Relaxed crystal structures

NbMoB4 (P6/mmm), relaxed in PBE:
{"group": "P6/mmm", "cell": {"a": 3.088, "c": 6.562}, "sites": [["Nb", "1a", 0, 0, 0], ["Mo", "1b", 0, 0, 0.5], ["B", "4h", "1/3", "2/3", 0.2525]]}

VMoB4 (R-3m), relaxed in r2SCAN:
{"group": "R-3m", "cell": {"a": 3, "c": 38.935}, "sites": [["V", "6c", 0, 0, 0.0385], ["Mo", "6c", 0, 0, 0.1178], ["B", "6c", 0, 0, 0.3333], ["B", "6c", 0, 0, 0.4103], ["B", "6c", 0, 0, 0.2558], ["B", "6c", 0, 0, 0.1747]]}

MoCrB4 (P-6m2), relaxed in r2SCAN:
{"group": "P-6m2", "cell": {"a": 2.864, "c": 7.444}, "sites": [["Cr", "1c", "1/3", "2/3", 0], ["Mo", "1f", "2/3", "1/3", 0.5], ["B", "2h", "1/3", "2/3", 0.2797], ["B", "2i", "2/3", "1/3", 0.1942]]}

MoCrB4 (R-3m), relaxed in r2SCAN:
{"group": "R-3m", "cell": {"a": 2.916, "c": 42.305}, "sites": [["Cr", "6c", 0, 0, 0.0333], ["Mo", "6c", 0, 0, 0.2123], ["B", "6c", 0, 0, 0.083], ["B", "6c", 0, 0, 0.1592], ["B", "6c", 0, 0, 0.2651], ["B", "6c", 0, 0, 0.3331]]}

MoCrB4 (R-3m), no spin, relaxed in r2SCAN:
{"group": "R-3m", "cell": {"a": 2.915, "c": 42.246}, "sites": [["Cr", "6c", 0, 0, 0.0332], ["Mo", "6c", 0, 0, 0.2124], ["B", "6c", 0, 0, 0.0829], ["B", "6c", 0, 0, 0.1592], ["B", "6c", 0, 0, 0.2652], ["B", "6c", 0, 0, 0.333]]}

MoAlB4 (Immm), relaxed in r2SCAN:
{"group": "Immm", "cell": {"a": 2.972, "b": 5.141, "c": 6.718}, "sites": [["Al", "2a", 0, 0, 0], ["Mo", "2c", 0.5, 0.5, 0], ["B", "8l", 0, 0.3361, 0.2553]]}

VMoB4 (R3m), relaxed in PBE:
{"group": "R3m", "cell": {"a": 2.979, "c": 20.533}, "sites": [["Mo", "3a", 0, 0, 0.0777], ["V", "3a", 0, 0, 0.9274], ["B", "3a", 0, 0, 0.3318], ["B", "3a", 0, 0, 0.6653], ["B", "3a", 0, 0, 0.1854], ["B", "3a", 0, 0, 0.8232]]}

VMoB4 (P21/m), relaxed in r2SCAN:
{"group": "P2_1/m", "cell": {"a": 5.15, "b": 2.976, "c": 7.039, "beta": 104.04}, "sites": [["Mo", "2e", 0.325, 0.25, 0.2253], ["V", "2e", 0.175, 0.25, 0.7748], ["B", "2e", 0.4282, 0.25, 0.5455], ["B", "2e", 0.0666, 0.25, 0.4586], ["B", "2e", 0.5859, 0.25, 1.0029], ["B", "2e", 0.9185, 0.25, 1.003]]}

MoCrB4 (P63mc), relaxed in r2SCAN:
{"group": "P6_3mc", "cell": {"a": 2.965, "c": 13.331}, "sites": [["Mo", "2b", "1/3", "2/3", 0.131], ["Cr", "2b", "1/3", "2/3", 0.3555], ["B", "2b", "1/3", "2/3", 0.965], ["B", "2b", "1/3", "2/3", 0.5121], ["B", "2a", 0, 0, 0.2524], ["B", "2b", "1/3", "2/3", 0.7509]]}

MoCrB4 (R-3m), relaxed in r2SCAN:
{"group": "R-3m", "cell": {"a": 2.965, "c": 39.927}, "sites": [["Cr", "6c", 0, 0, 0.211], ["Mo", "6c", 0, 0, 0.2856], ["B", "6c", 0, 0, 0.159], ["B", "6c", 0, 0, 0.3412], ["B", "6c", 0, 0, 0.4209], ["B", "6c", 0, 0, 0.0885]]}
